Relaxed surfaces of HgBeCuAlTe4 (P2221)

Miller indices refer to the conventional cell with roughly a = 11.9 Å, b = 6.1 Å, c = 6.1 Å. A slab's termination, or an adsorbate's site, needn't be the most stable one. Unless it was free, the lattice is the bulk crystal's, which may come from another functional.

A (010) slab (4 Al, 4 Be, 4 Cu, 4 Hg and 16 Te atoms), relaxed in r2SCAN+rVV10:
32
Lattice="5.9986 0 0 0 11.9506 0 0 0 26.5113" pbc="T T F"
Hg 2.984 1.47 8.295
Cu 3.03 7.442 8.541
Te 1.314 5.782 8.581
Te 4.859 3.244 8.692
Te 4.615 9.219 8.67
Te 1.165 11.636 8.771
Be 2.965 10.421 10.137
Be 0.008 1.454 10.17
Al 3.015 4.531 10.223
Al 5.97 7.504 10.165
Te 4.395 0.06 11.443
Te 1.381 2.954 11.624
Te 1.733 8.872 11.625
Te 4.507 6.016 11.837
Hg 0.001 10.452 13.092
Cu 0.033 4.472 13.172
Cu 3.032 7.479 13.34
Hg 3.001 1.499 13.42
Te 1.507 5.935 14.674
Te 4.732 3.079 14.886
Te 4.38 8.997 14.887
Te 1.395 11.89 15.069
Al 2.97 4.446 16.347
Al 0.015 7.42 16.288
Be 3.007 10.497 16.341
Be 5.965 1.529 16.374
Te 4.164 0.314 17.741
Te 1.616 2.732 17.841
Te 1.86 8.707 17.819
Te 4.313 6.169 17.93
Cu 0.031 4.509 17.97
Hg 5.983 10.48 18.216

A (010) slab (4 Al, 4 Be, 4 Cu, 4 Hg and 16 Te atoms), relaxed in r2SCAN+rVV10 with the first 15 atoms held:
32
Lattice="5.9986 0 0 0 11.9506 0 0 0 25.0652" pbc="T T F"
Be 0 1.509 10.193
Al 2.999 4.487 10.193
Al 0 7.464 10.193
Be 2.999 10.442 10.193
Te 4.499 0 11.437
Te 1.32 3.029 11.634
Te 1.68 8.922 11.634
Te 4.499 5.975 11.81
Hg 2.999 1.491 13.256
Cu 0 4.496 13.256
Cu 2.999 7.454 13.256
Hg 0 10.459 13.256
Te 1.5 5.975 14.702
Te 4.679 3.029 14.877
Te 4.319 8.922 14.877
Hg 3.029 0.045 6.085
Hg 5.969 11.906 6.085
Cu 5.813 4.337 8.062
Cu 3.185 7.614 8.062
Te 1.5 5.975 8.54
Te 4.258 2.66 8.712
Te 4.74 9.291 8.712
Te 1.5 0 8.949
Te 1.5 0 14.965
Be 0.079 1.477 16.32
Be 2.92 10.473 16.32
Al 3.049 4.458 16.416
Al 5.949 7.492 16.416
Te 4.499 0 17.585
Te 1.939 2.419 17.737
Te 1.06 9.531 17.737
Te 4.499 5.975 17.958

A (011) slab (6 Al, 6 Be, 6 Cu, 6 Hg and 24 Te atoms), relaxed in r2SCAN+rVV10 with the first 16 atoms held:
48
Lattice="8.5736 0 0 0 11.9506 0 0 0 25.3669" pbc="T T F"
Te 4.267 0 11.416
Hg 1.919 1.491 11.617
Be 6.206 1.509 11.617
Te 8.41 5.975 11.557
Cu 1.919 7.454 11.617
Al 6.206 7.464 11.617
Te 4.001 5.975 11.676
Te 8.144 0 11.817
Te 6.099 3.029 13.568
Te 1.684 8.922 13.694
Cu 4.017 4.496 13.76
Al 8.304 4.487 13.76
Te 6.351 8.922 13.825
Be 8.304 10.442 13.76
Hg 4.017 10.459 13.76
Te 1.936 3.029 13.951
Te 0.08 0.127 6.907
Te 8.301 5.987 7.03
Te 4.05 5.792 7.272
Te 3.874 11.667 7.356
Hg 6.209 1.077 7.78
Be 2.009 1.115 7.893
Cu 6.191 6.975 7.93
Al 1.826 6.92 8.088
Te 1.913 3.059 9.289
Cu 8.481 4.75 9.268
Hg 8.316 10.653 9.297
Te 6.052 8.95 9.444
Al 4.17 4.436 9.503
Be 4.087 10.428 9.455
Te 2.054 9.014 9.606
Te 6.419 3.08 9.691
Te 8.471 0.032 15.673
Te 4.069 6.066 15.78
Be 1.869 1.474 15.931
Te 8.157 5.996 15.934
Al 1.799 7.432 15.88
Te 3.876 0.043 16.099
Hg 6.239 1.709 16.074
Cu 6.13 7.648 16.074
Al 3.907 4.067 17.424
Cu 8.229 4.021 17.475
Be 3.922 10.028 17.456
Hg 8.096 10 17.548
Te 1.771 2.755 18.02
Te 1.982 8.752 18.125
Te 5.787 8.874 18.314
Te 6.072 3.162 18.472

A (210) slab (6 Al, 6 Be, 6 Cu, 6 Hg and 24 Te atoms), relaxed in r2SCAN+rVV10:
48
Lattice="5.9986 0 0 0 17.1147 0 0 0 25.3541" pbc="T T F"
Te 4.711 14.088 6.85
Te 4.562 5.131 7.021
Te 4.451 0.865 7.273
Te 4.212 9.372 7.298
Hg 5.68 11.709 7.79
Be 5.671 16.028 7.887
Cu 5.566 3.03 7.962
Al 5.56 7.227 7.985
Cu 3.287 5.202 9.244
Hg 3.206 13.829 9.205
Te 1.76 7.332 9.391
Be 3.011 9.478 9.441
Al 3.062 0.983 9.459
Te 1.582 3.18 9.451
Te 1.427 15.993 9.5
Te 1.634 11.485 9.711
Te 4.613 9.608 11.351
Al 0.075 3.02 11.63
Te 4.36 5.055 11.604
Be 0.067 11.612 11.641
Te 4.708 13.669 11.629
Te 4.58 0.821 11.651
Hg 0.11 7.228 11.691
Cu 0.064 15.832 11.659
Cu 3.064 0.857 13.695
Te 1.709 3.02 13.725
Be 3.066 5.077 13.713
Hg 3.109 9.462 13.663
Al 3.075 13.67 13.724
Te 1.58 15.869 13.704
Te 1.361 11.635 13.75
Te 1.614 7.082 14.003
Te 4.634 5.205 15.643
Te 4.427 0.696 15.854
Be 0.011 7.212 15.913
Te 4.581 13.51 15.903
Al 0.062 15.706 15.895
Te 4.76 9.358 15.963
Hg 0.206 2.86 16.149
Cu 0.288 11.488 16.11
Al 2.561 9.462 17.369
Cu 2.566 13.66 17.392
Be 2.672 0.661 17.467
Hg 2.681 4.98 17.564
Te 1.213 7.317 18.056
Te 1.451 15.824 18.081
Te 1.562 11.559 18.333
Te 1.712 2.601 18.504
